Relaxed structures from a DFT study of interstitial H near the interface of amorphous HfO2 on amorphous InGa3Zn2O8

They can include metastable forms and reference structures, such as a clean host or a free molecule. Learned potentials proposed many of the starting structures, and made any amorphous part.

A periodic cell (Ga60HHf80In20O320Zn40, net moment 1 μB), relaxed in HSE06:
521
Lattice="11 11 0 -11 11 0 0 0 25.96" pbc="T T T"
O -4.747 8.407 0.005
O 6.264 8.398 0.001
Ga 0.849 4.847 0.16
Ga 0.855 15.853 0.169
O 0.632 1.344 0.387
O 0.631 12.338 0.382
Ga -9.206 9.37 0.558
Ga 1.793 9.363 0.551
O 4.5 5.749 0.721
O -6.734 10.998 0.658
O 4.281 10.987 0.652
O 4.495 16.751 0.729
O 0.473 8.099 0.835
O 0.476 19.104 0.841
O -0.734 5.844 0.924
O -7.574 8.464 0.908
O 3.428 8.461 0.895
O -0.734 16.852 0.931
Zn -6.237 12.893 0.992
Zn 4.764 12.888 0.986
In -1.256 2.442 1.095
In -1.248 13.438 1.101
O -3.28 9.959 1.284
O 7.705 9.97 1.286
O 1.814 5.516 1.641
O -3.829 5.851 1.696
Zn -3.704 11.851 1.674
Zn 7.292 11.854 1.69
O 1.813 16.516 1.654
O -3.826 16.856 1.7
Zn -3.926 7.967 1.762
Zn 7.065 7.973 1.774
In -1.214 9.8 1.817
In 9.775 9.806 1.82
O -9.959 10.381 1.948
O 1.042 10.373 1.943
Ga -6.516 9.775 2.081
Ga 4.488 9.777 2.085
Ga -9.602 12.297 2.136
Ga 1.403 12.285 2.131
O -4.782 13.628 2.135
O 6.223 13.617 2.128
Zn -5.305 15.583 2.078
Zn 5.695 15.574 2.073
Ga 0.498 6.775 2.246
O -7.852 13.035 2.189
O 3.148 13.021 2.174
O -1.991 7.775 2.341
Ga 0.503 17.781 2.255
O -1.997 18.788 2.342
O 0.582 3.032 2.381
In 3.455 6.772 2.432
O 0.583 14.019 2.382
O -2.095 3.735 2.545
Ga -2.117 5.623 2.527
O -1.658 11.852 2.466
O 9.339 11.86 2.461
O -2.084 14.739 2.547
Ga -2.112 16.629 2.526
In 3.455 17.755 2.461
Zn 2.602 3.857 2.677
Zn 2.601 14.836 2.683
O -5.79 8.074 2.845
O 5.207 8.079 2.847
O -5.227 11.053 2.942
O 5.763 11.052 2.97
O 1.713 7.848 3.126
O 1.715 18.858 3.133
O 4.207 4.922 3.359
O 4.211 15.885 3.356
O -0.413 5.799 3.536
O -7.658 10.171 3.478
O 3.335 10.163 3.472
O -0.41 16.798 3.537
Zn -3.442 13.883 3.603
Zn 7.547 13.88 3.61
Ga 1.504 9.649 3.725
Ga -9.497 9.663 3.723
Zn -6.959 12.017 3.695
Zn 4.04 12.009 3.7
Ga 0.141 4.069 3.873
Ga 0.133 15.064 3.868
O -0.699 9.632 3.962
O -0.717 20.645 3.965
O -9.843 11.763 4.077
O 1.172 11.753 4.078
O -2.821 6.056 4.294
O -2.816 17.062 4.29
Ga -4.221 10.666 4.405
In -1.947 7.956 4.488
Ga 6.731 10.652 4.456
In -0.907 11.784 4.494
In 10.069 11.785 4.494
In -1.965 18.971 4.491
O 1.881 4.256 4.554
O 1.868 15.237 4.556
Ga -5.533 7.89 4.681
Ga 5.423 7.88 4.699
O -3.895 8.903 4.66
O 7.075 8.887 4.676
O 3.454 6.912 4.877
O -2.959 11.965 4.939
O 8.011 11.963 4.936
O 3.433 17.843 4.862
O -0.768 2.964 5.027
O -0.77 13.957 5.025
Ga 3.428 5.073 5.14
O -4.401 14.581 5.072
O 6.595 14.58 5.08
Ga 3.432 16.009 5.147
O -7.309 12.897 5.319
O 3.685 12.973 5.268
Ga -3.79 16.207 5.541
Ga -3.796 5.204 5.551
O 1.597 9.296 5.581
O 1.598 20.291 5.574
O 5.882 6.442 5.709
O -5.101 6.468 5.715
O -5.13 11.283 5.885
O 5.854 11.239 5.965
In -9.143 12.291 6.015
In 1.905 12.265 6.01
Ga 2.752 8.032 6.131
Zn -5.936 13.933 6.133
Ga 2.722 18.981 6.078
O -6.468 8.702 6.236
Zn 5.072 13.906 6.161
O 4.561 8.7 6.33
O -1.271 18.913 6.446
O -1.299 7.918 6.462
O -0.203 0.337 6.566
O -0.216 11.321 6.563
Zn 0.008 9.322 6.69
Ga -3.564 12.105 6.749
Zn 0.016 20.331 6.699
Ga -0.586 3.425 6.789
O 4.038 4.535 6.813
Ga 7.425 12.098 6.753
Ga -0.558 14.398 6.787
O 4.068 15.526 6.829
Ga -6.374 10.435 6.86
Ga 4.729 10.384 7.106
O 1.026 2.683 7.313
O -3.05 5.173 7.261
O -0.455 5.171 7.269
O 1.039 13.638 7.318
O -0.468 16.143 7.276
O -3.057 16.202 7.257
Zn -5.379 7.273 7.4
Zn 5.666 7.265 7.399
O -8.011 11.02 7.387
O 3.017 11.017 7.381
O -1.923 2.346 7.577
Ga -1.861 6.588 7.603
O -4.679 13.338 7.554
O -1.921 13.331 7.574
O 6.312 13.321 7.573
Ga -1.876 17.622 7.604
O 2.04 7.434 7.715
O 2.05 18.425 7.697
O -2.727 10.78 7.824
O 8.293 10.771 7.784
O -3.607 7.614 8.232
O 7.405 7.653 8.224
Ga -1.097 11.656 8.198
Ga 9.887 11.674 8.188
Zn 0.927 16.887 8.247
Zn 0.923 5.905 8.286
O -5.235 10.222 8.326
O 5.77 10.397 8.603
In -3.33 3.613 8.683
Ga 4.156 4.747 8.728
O 0.402 9.809 8.673
In -3.281 14.638 8.667
O 0.436 20.788 8.671
Ga -3.475 9.356 8.834
Ga 7.443 9.419 8.849
Ga 4.203 15.665 8.755
O -6.461 6.677 8.882
O 4.54 6.696 8.874
Ga -8.78 10.334 8.92
Ga 2.193 10.358 8.895
Zn 1.696 2.674 9.031
Zn 1.774 13.654 9.021
H -5.568 10.772 9.062
O -0.803 6.891 9.219
Zn 5.461 12.536 9.181
Zn -5.598 12.983 9.236
O -7.298 13.948 9.159
O 3.766 13.874 9.158
O -0.8 17.891 9.2
Ga 2.849 7.417 9.449
Ga 2.832 18.375 9.438
O -5.027 15.628 9.492
O 2.38 5.475 9.603
O 3.447 9.199 9.582
O 5.994 15.647 9.557
O 2.37 16.457 9.58
O -7.563 9.158 9.673
Ga -0.263 8.677 10.017
O -9.082 11.787 9.967
O 1.941 11.787 9.979
O -1.127 12 10.035
O 9.882 12 10.026
Ga -0.277 19.676 10
O -2.044 9.31 10.132
O 8.949 9.318 10.121
O -3.868 13.118 10.137
O 7.159 13.072 10.104
In -4.686 6.648 10.168
In 6.322 6.631 10.169
O -4.596 8.9 10.437
O -6.246 11.565 10.41
O -2.127 15.168 10.438
O -2.15 4.171 10.456
O 6.423 8.827 10.473
O 1.348 7.824 10.609
O 1.324 18.801 10.607
Ga -1.459 5.875 10.692
Ga 4.865 9.888 10.669
Ga -1.432 16.873 10.673
O 1.107 3.155 10.775
Ga -6.212 9.778 10.849
O 4.826 11.706 10.778
O 1.133 14.155 10.767
Ga 8.287 11.944 11.011
Ga -2.723 11.963 11.01
Zn -10.561 11.43 11.119
Zn 0.463 11.435 11.122
O -2.876 6.88 11.158
In -7.702 12.94 11.166
In 3.317 13.008 11.206
O -2.858 17.845 11.158
Ga 1.854 4.799 11.417
Ga 1.847 15.822 11.391
Zn -3.661 14.537 11.629
Zn 7.247 14.485 11.581
O 3.534 3.958 11.712
O -0.03 5.33 11.699
Ga -3.065 8.83 11.671
Ga 7.949 8.806 11.666
O 3.536 15.041 11.694
O -0.02 16.325 11.695
O 0.091 9.591 11.847
O 5.098 6.633 11.854
O -5.895 6.716 11.879
O 0.092 20.593 11.851
In -0.716 3.143 12.045
In -0.673 14.13 12.051
O -3.36 10.709 12.192
O 7.688 10.688 12.206
O 4.518 9.347 12.374
Ga 4.728 5.022 12.521
Ga 1.152 8.031 12.494
O -2.594 13.096 12.507
O 8.376 13.1 12.504
Ga 4.728 16.085 12.522
Ga 1.125 19.026 12.494
O -6.36 9.442 12.571
O 0.034 1.291 12.822
O 2.119 6.306 12.815
O 0.033 12.275 12.828
O 2.11 17.323 12.825
O -8.108 11.944 12.915
O 2.866 11.967 12.94
O -4.773 15.095 12.995
O 6.22 15.137 12.983
Zn 5.696 8.032 13.17
O 1.29 3.721 13.349
Zn -5.241 8.002 13.274
O -0.382 7.412 13.422
O 7.599 8.238 13.351
O -3.354 8.264 13.366
O 1.278 14.711 13.355
O -0.405 18.403 13.419
Zn -0.587 10.405 13.471
Zn 10.408 10.412 13.47
Zn 3.479 10.22 13.622
Zn -7.59 10.209 13.718
O -1.285 4.198 13.817
O -1.295 15.197 13.806
Hf 0.257 5.519 13.874
Hf 0.253 16.514 13.874
Hf 1.613 1.948 14.094
O 2.128 8.608 14.05
Hf -3.575 11.784 14.102
Hf 7.432 11.795 14.091
Hf 1.601 12.937 14.112
O 2.115 19.618 14.051
O 4.296 5.23 14.364
O 4.297 16.257 14.368
Zn -2.037 7.493 14.548
Zn -2.08 18.47 14.521
Hf 3.191 6.917 14.706
O -2.059 10.671 14.721
O 8.943 10.678 14.726
O -5.248 13.006 14.725
O 5.756 13.027 14.718
Hf 3.173 17.928 14.723
O -6.072 7.918 15.009
O 4.934 7.927 14.959
O -10.453 10.764 15.057
O 0.535 10.76 15.068
Hf -5.285 14.997 15.06
Hf 5.717 15.014 15.053
O -4.859 10.603 15.297
O 6.134 10.611 15.267
O -2.503 13.118 15.336
O 8.506 13.127 15.332
O 1.665 5.683 15.365
O 1.662 16.68 15.367
O 3.306 10.586 15.519
O -7.922 13.454 15.494
O 3.067 13.462 15.503
O -3.687 5.045 15.605
O -0.922 5.943 15.619
O -7.72 10.589 15.592
O -3.689 16.035 15.598
O -0.925 16.931 15.614
O 0.464 2.16 15.753
Hf -1.876 4.09 15.809
O 0.451 13.15 15.778
Hf -1.879 15.081 15.804
Hf -1.039 11.832 16.108
Hf 9.973 11.842 16.098
Hf -6.375 11.97 16.136
Hf 4.616 11.982 16.109
O -3.037 18.887 16.149
O -3.033 7.898 16.158
Hf 1.592 9.44 16.154
Hf 1.546 20.443 16.203
Hf 6.17 8.847 16.423
Hf -4.828 8.848 16.463
O 2.728 7.67 16.596
O 2.706 18.683 16.608
O 0.007 8.098 16.717
O -0.01 19.08 16.719
O -0.042 4.092 17.044
O -5.593 14.934 17.047
O 5.404 14.941 17.044
O -0.046 15.094 17.047
Hf 1.848 2.974 17.15
Hf 0.68 6.184 17.081
Hf 0.667 17.171 17.08
Hf 1.84 13.973 17.16
O 5.493 7.168 17.547
O -0.907 10.371 17.506
O 10.14 10.366 17.484
O -5.507 7.172 17.581
O -5.035 12.196 17.628
O 5.947 12.192 17.613
O -2.555 4.256 17.724
O -2.555 15.263 17.718
Hf -1.867 19.481 17.744
Hf -4.154 5.594 17.823
Hf -1.86 8.478 17.754
Hf -4.153 16.601 17.813
O -1.456 1.813 17.873
O -6.064 9.704 17.931
O -3.515 9.664 17.932
O 4.952 9.686 17.92
O 7.496 9.688 17.892
O -8.863 10.06 17.937
O 2.163 10.083 17.889
O -1.462 12.824 17.88
O -7.49 12.855 17.887
O 3.498 12.857 17.885
O 2.175 4.816 18.004
O 2.167 15.82 18.008
Hf 3.692 8.059 18.438
Hf -7.317 8.068 18.452
O 1.07 1.762 18.553
O 1.056 12.765 18.568
O -2.756 6.822 18.683
O -2.759 17.835 18.679
Hf -5.717 13.822 18.817
Hf 5.273 13.816 18.809
Hf -0.933 3.629 18.9
O -0.243 5.741 18.91
Hf -0.941 14.637 18.902
O -0.248 16.75 18.911
O 1.664 7.496 18.986
O 1.663 18.504 19.001
Hf -4.588 10.926 19.231
Hf 6.406 10.919 19.212
Hf 10.076 11.397 19.245
Hf -0.921 11.414 19.253
Hf -8.319 11.489 19.325
Hf 2.673 11.484 19.317
O -4.91 15.739 19.434
O 6.1 15.722 19.444
O -0.865 19.431 19.544
O -0.863 8.409 19.552
O 3.838 6.424 19.662
O 3.832 17.42 19.666
O -4.081 13.082 19.812
O 6.911 13.072 19.798
Hf 1.78 5.605 19.919
Hf 1.777 16.616 19.923
O -6.366 11.926 19.991
O 4.624 11.921 19.982
O -7.726 9.405 20.102
O 3.267 9.4 20.086
O -2.631 10.798 20.117
O 8.363 10.789 20.104
O -10.223 10.784 20.189
O 0.78 10.762 20.164
O 0.74 3.877 20.316
O -2.125 4.503 20.28
O 0.731 14.891 20.319
O -2.136 15.515 20.271
O -1.112 2.056 20.436
Hf -1.541 6.487 20.449
O -6.81 14.432 20.438
O 4.187 14.43 20.436
Hf -1.542 17.495 20.446
Hf 0.966 8.753 20.51
O -1.122 13.071 20.453
Hf 0.964 19.765 20.515
O -4.856 9.743 20.933
O 6.139 9.743 20.924
O -8.625 12.587 21.131
O 2.36 12.589 21.13
Hf 4.732 5.316 21.185
Hf 4.724 16.315 21.192
O 0.409 6.772 21.267
O -2.941 7.678 21.323
Hf -3.407 14.269 21.285
Hf 7.569 14.274 21.269
O 0.405 17.785 21.268
O -2.945 18.682 21.317
Hf 0.568 2.26 21.518
Hf 0.563 13.285 21.53
O 2.656 5.586 21.742
O 2.65 16.589 21.747
Hf -2.893 9.622 21.801
Hf 8.1 9.625 21.799
Hf -6.624 9.047 21.876
Hf 4.371 9.045 21.863
O -0.725 9.462 21.929
O -0.735 20.462 21.929
O -4.38 4.914 21.99
O -5.721 7.178 22.006
O 5.283 7.179 22.003
Hf -6.787 13.005 22.008
Hf 4.2 13.002 22.002
O -4.373 15.911 21.985
O 2.281 8.428 22.136
O 2.278 19.435 22.144
O -1.88 5.722 22.495
O -6.756 10.964 22.531
O 4.23 10.961 22.522
O -4.778 13.151 22.511
O 6.21 13.152 22.502
O -1.876 16.719 22.482
O -2.316 2.8 22.896
O -2.305 13.807 22.92
O -6.767 14.967 22.901
O 4.224 14.967 22.901
Hf -3.776 17.684 22.944
Hf -3.78 6.687 22.95
O 0.477 3.447 23.112
Hf 1.628 6.761 23.07
O 0.474 14.466 23.124
Hf 1.625 17.767 23.074
O 0.425 0.924 23.229
O 0.424 11.934 23.231
O -3.856 8.728 23.455
O 7.158 8.721 23.461
O -2.329 10.74 23.48
O 8.664 10.745 23.479
Hf -0.333 10.144 23.735
Hf -0.344 21.144 23.735
Hf -1.33 4.335 23.822
Hf -1.338 15.36 23.847
O 0.343 8.201 23.967
O -6.748 8.923 24.018
O 4.258 8.923 24.008
O -7.836 12.707 24.016
O 3.16 12.707 24.017
O 0.336 19.206 23.972
O 3.092 6.356 24.402
Hf -3.906 13.221 24.41
Hf 7.091 13.22 24.399
O 3.09 17.358 24.405
O 0.292 5.782 24.486
O -5.227 5.972 24.466
O 5.778 5.972 24.459
O 0.295 16.791 24.498
Hf -7.078 10.859 24.563
Hf 3.92 10.858 24.556
Hf 1.268 2.166 24.666
O -2.577 6.698 24.746
O -4.917 11.319 24.707
O 6.076 11.321 24.691
Hf 1.265 13.176 24.668
O -2.557 17.659 24.734
Hf 4.131 4.487 24.78
Hf 4.132 15.489 24.78
O -2.982 3.974 24.985
O -9.083 10.308 24.962
O 1.917 10.3 24.955
O -2.987 14.972 25.004
Hf -3.506 9.936 25.122
Hf 7.488 9.944 25.125
Hf -0.818 7.355 25.378
Hf -6.389 7.457 25.365
Hf 4.619 7.46 25.351
O -5.588 14.014 25.403
O 5.414 14.016 25.4
Hf -0.819 18.36 25.388
O -0.34 3.489 25.511
O 2.316 3.82 25.456
O -1.397 9.419 25.48
O -0.337 14.497 25.523
O 2.319 14.824 25.462
O -1.407 20.419 25.485
Zn -3.782 5.511 25.789
Zn -3.79 16.515 25.795
O -2.779 12.343 25.886
O 8.213 12.341 25.879
